Relaxed crystal structures

W3MoSe2S6 (P63/mmc), relaxed in r2SCAN+rVV10:
{"group": "P6_3/mmc", "cell": {"a": 6.407, "c": 12.678}, "sites": [["Mo", "2c", "1/3", "2/3", 0.25], ["W", "6h", 0.8365, 0.673, 0.25], ["Se", "4f", "1/3", "2/3", 0.617], ["S", "12k", 0.1664, 0.3328, 0.1275]]}

CuTaW3Mo3S14 (R3), relaxed in r2SCAN+rVV10:
{"group": "R3", "cell": {"a": 8.472, "c": 19.227}, "sites": [["Ta", "3a", 0, 0, 0], ["Cu", "3a", 0, 0, 0.1433], ["W", "9b", 0.1375, 0.4273, 0.0002], ["Mo", "9b", 0.8563, 0.569, -0.0002], ["S", "3a", 0, 0, 0.2552], ["S", "3a", 0, 0, 0.4132], ["S", "9b", 0.4765, 0.0976, 0.081], ["S", "9b", 0.476, 0.0968, 0.9188], ["S", "9b", 0.1991, 0.2505, 0.0824], ["S", "9b", 0.1912, 0.2414, 0.9189]]}

NiW4Mo3S14 (R3), relaxed in r2SCAN+rVV10:
{"group": "R3", "cell": {"a": 8.422, "c": 18.84}, "sites": [["W", "3a", 0, 0, 0], ["Ni", "3a", 0, 0, 0.1373], ["W", "9b", 0.1384, 0.4264, -0.0013], ["Mo", "9b", 0.8564, 0.5706, -0.0015], ["S", "3a", 0, 0, 0.2501], ["S", "3a", 0, 0, 0.4134], ["S", "9b", 0.4767, 0.0966, 0.0816], ["S", "9b", 0.4763, 0.0959, 0.9157], ["S", "9b", 0.1964, 0.2465, 0.0838], ["S", "9b", 0.1875, 0.236, 0.917]]}

PdW4Mo3S14 (R3), relaxed in r2SCAN+rVV10:
{"group": "R3", "cell": {"a": 8.432, "c": 20.003}, "sites": [["W", "3a", 0, 0, 0], ["Pd", "3a", 0, 0, 0.1415], ["W", "9b", 0.1388, 0.4272, -0.003], ["Mo", "9b", 0.8566, 0.5695, -0.0041], ["S", "3a", 0, 0, 0.2545], ["S", "3a", 0, 0, 0.4076], ["S", "9b", 0.4764, 0.0977, 0.0745], ["S", "9b", 0.4755, 0.0951, 0.9178], ["S", "9b", 0.202, 0.2524, 0.0761], ["S", "9b", 0.1858, 0.2346, 0.9204]]}

NiW5Mo2S14 (P1), relaxed in r2SCAN+rVV10:
{"group": "P1", "cell": {"a": 8.417, "b": 8.418, "c": 7.946, "alpha": 122, "beta": 89.98, "gamma": 120}, "sites": [["Mo", "1a", 0, 0, 0], ["Ni", "1a", 0.1367, 0.2736, 0.4105], ["Mo", "1a", 0.1386, 0.4245, -0.0043], ["W", "1a", 0.5708, 0.7117, -0.004], ["W", "1a", 0.2847, 0.8563, -0.004], ["W", "1a", 0.8538, 0.5668, -0.0044], ["W", "1a", 0.4263, 0.2826, -0.0044], ["W", "1a", 0.7119, 0.141, -0.0044], ["S", "1a", 0.2496, 0.4999, 0.749], ["S", "1a", 0.4136, 0.8283, 0.2416], ["S", "1a", 0.5566, 0.2593, 0.2446], ["S", "1a", 0.9839, 0.5428, 0.2445], ["S", "1a", 0.7002, 0.6868, 0.2443], ["S", "1a", 0.3907, 0.9273, 0.7473], ["S", "1a", 0.8185, 0.2113, 0.7473], ["S", "1a", 0.5345, 0.3559, 0.7476], ["S", "1a", 0.2811, 0.415, 0.2523], ["S", "1a", 0.8367, 0.1193, 0.2517], ["S", "1a", 0.1323, 0.9693, 0.2518], ["S", "1a", 0.1052, 0.0697, 0.7508], ["S", "1a", 0.6806, 0.7873, 0.751], ["S", "1a", 0.9635, 0.6442, 0.751]]}
